Relaxed surfaces of NiAu3Ca4 (Cm)

Miller indices refer to the conventional cell with roughly a = 8.0 Å, b = 8.8 Å, c = 5.8 Å, beta = 110.3°. A slab's termination, or an adsorbate's site, needn't be the most stable one. Unless it was free, the lattice is the bulk crystal's, which may come from another functional.

A (001) slab (9 Au, 12 Ca and 3 Ni atoms), relaxed in r2SCAN with the first 8 atoms held:
24
Lattice="6.0164 0 0 -0.5765 5.9887 0 0 0 28.9793" pbc="T T F"
Ca 4.383 1.476 12.934
Ca 1.049 4.504 12.934
Au 1.38 1.519 13.576
Ni 4.058 4.467 13.808
Au 5.641 3.06 15.26
Au 2.505 5.908 15.26
Ca 0.027 0.03 15.953
Ca 2.685 2.955 16.045
Ca 3.014 0.001 7.536
Ca -0.288 3 7.536
Au 2.73 3.005 8.124
Ni 5.429 5.977 8.478
Au 4.431 1.439 9.832
Au 1.008 4.548 9.832
Ca 1.395 1.535 10.529
Ca 4.047 4.455 10.621
Ca 5.701 3.001 18.358
Ca 2.441 5.962 18.358
Au 0.005 0.006 19.004
Ni 2.704 2.976 19.255
Au 4.288 1.553 20.674
Au 1.135 4.417 20.674
Ca 1.331 1.465 21.37
Ca 4.096 4.509 21.366

A (110) slab (9 Au, 12 Ca and 3 Ni atoms), relaxed in r2SCAN with the first 8 atoms held:
24
Lattice="5.791 0 0 1.4171 5.8471 0 0 0 30.4011" pbc="T T F"
Au 2.162 4.056 13.282
Ca 2.204 0.897 13.391
Ca 5.064 3.29 14.053
Ni 5.183 0.166 14.251
Au 0.745 1.436 16.027
Ca 2.084 4.254 16.319
Ca 3.647 0.797 16.907
Au 4.944 3.572 17.12
Au 3.59 3.166 7.64
Ca 3.655 0.023 7.67
Ca 0.694 2.414 8.288
Ni 2.181 5.105 8.573
Au 2.182 0.546 10.249
Ca 3.514 3.351 10.558
Ca 6.49 5.731 11.132
Au 6.375 2.661 11.338
Au 6.525 4.971 19.065
Ca 0.773 1.815 19.162
Ca 3.644 4.204 19.813
Ni 3.735 1.052 20.075
Au 5.14 2.325 21.792
Ca 6.473 5.115 22.077
Ca 2.222 1.646 22.565
Au 3.53 4.473 22.749
